Relaxed crystal structures

Zn3V2O8 (P-1), relaxed in r2SCAN+U:
{"group": "P-1", "cell": {"a": 5.252, "b": 5.276, "c": 6.723, "alpha": 69.64, "beta": 87.69, "gamma": 67.19}, "sites": [["Zn", "1a", 0, 0, 0], ["Zn", "2i", 0.2758, 0.2317, 0.3126], ["V", "2i", 0.3653, 0.361, 0.7816], ["O", "2i", 0.1198, 0.6979, 0.6634], ["O", "2i", 0.2374, 0.198, 0.0133], ["O", "2i", 0.3227, 0.6122, 0.1713], ["O", "2i", 0.4002, 0.1656, 0.6159]]}

NaCu5O2(SeO3)2Cl3 (Pnma), relaxed in r2SCAN+U:
{"group": "Pnma", "cell": {"a": 17.76, "b": 6.447, "c": 10.511}, "sites": [["Na", "4c", 0.094, 0.25, 0.2308], ["Cu", "4c", 0.2809, 0.25, 0.7229], ["Cu", "4c", 0.3663, 0.25, 0.0019], ["Cu", "4c", 0.4008, 0.25, 0.5007], ["Cu", "8d", 0.2375, 0.501, 0.9698], ["Se", "4c", 0.0694, 0.25, 0.9214], ["Se", "4c", 0.1146, 0.25, 0.5833], ["Cl", "4c", 0.2458, 0.25, 0.2236], ["Cl", "4c", 0.4119, 0.25, 0.7471], ["Cl", "4c", 0.4642, 0.25, 0.1334], ["O", "4c", 0.006, 0.25, 0.0435], ["O", "4c", 0.17, 0.25, 0.7123], ["O", "4c", 0.2726, 0.25, 0.9025], ["O", "4c", 0.2956, 0.25, 0.5435], ["O", "8d", 0.1252, 0.0497, 0.9743], ["O", "8d", 0.1511, 0.053, 0.4894]]}

Cu3NiO(PO4)2 (P21/c), relaxed in r2SCAN+U:
{"group": "P2_1/c", "cell": {"a": 8.214, "b": 9.865, "c": 9.761, "beta": 126.38}, "sites": [["Cu", "4e", 0.0761, 0.0521, 0.4017], ["Cu", "4e", 0.2593, 0.1891, 0.2522], ["Cu", "4e", 0.4222, 0.6072, 0.875], ["Ni", "4e", 0.2691, 0.6446, 0.5018], ["P", "4e", 0.0319, 0.1569, 0.864], ["P", "4e", 0.3887, 0.5989, 0.2465], ["O", "4e", 0.0038, 0.752, 0.2832], ["O", "4e", 0.1088, 0.019, 0.8521], ["O", "4e", 0.1642, 0.5629, 0.108], ["O", "4e", 0.1662, 0.6351, 0.6543], ["O", "4e", 0.1781, 0.2354, 0.0292], ["O", "4e", 0.3195, 0.062, 0.4214], ["O", "4e", 0.4146, 0.6779, 0.3942], ["O", "4e", 0.4501, 0.6923, 0.155], ["O", "4e", 0.4864, 0.53, 0.6974]]}
